Relaxed surfaces of VMo3Se8 (P-6m2)

Miller indices refer to the conventional cell with roughly a = 3.3 Å, c = 29.6 Å. A slab's termination, or an adsorbate's site, needn't be the most stable one. Unless it was free, the lattice is the bulk crystal's, which may come from another functional.

A (0001) slab (3 Mo, 8 Se and 1 V atoms, net moment 1 μB), relaxed in r2SCAN+rVV10 with the first 6 atoms held:
12
Lattice="3.3149 0 0 -1.6575 2.8708 0 0 0 37.4161" pbc="T T F"
Se 1.657 0.957 13.811
Mo 0 0 15.466
Se 1.657 0.957 17.118
Se 0 1.914 20.383
V 0 0 21.969
Se 0 1.914 23.555
Se 0 0 7.29
Mo 0 1.914 8.943
Se 0 0 10.597
Se 1.657 0.957 26.819
Mo 0 0 28.472
Se 1.657 0.957 30.126

A (0001) slab (3 Mo, 8 Se and 1 V atoms, net moment 1 μB), relaxed in r2SCAN+rVV10 with the first 6 atoms held:
12
Lattice="3.3149 0 0 -1.6575 2.8708 0 0 0 37.3668" pbc="T T F"
Se 1.657 0.957 13.727
Mo 0 0 15.379
Se 1.657 0.957 17.034
Se 0 0 20.249
Mo 0 1.914 21.902
Se 0 0 23.555
Se 0 1.914 7.283
V 0 0 8.872
Se 0 1.914 10.456
Se 1.657 0.957 26.789
Mo 0 0 28.443
Se 1.657 0.957 30.095
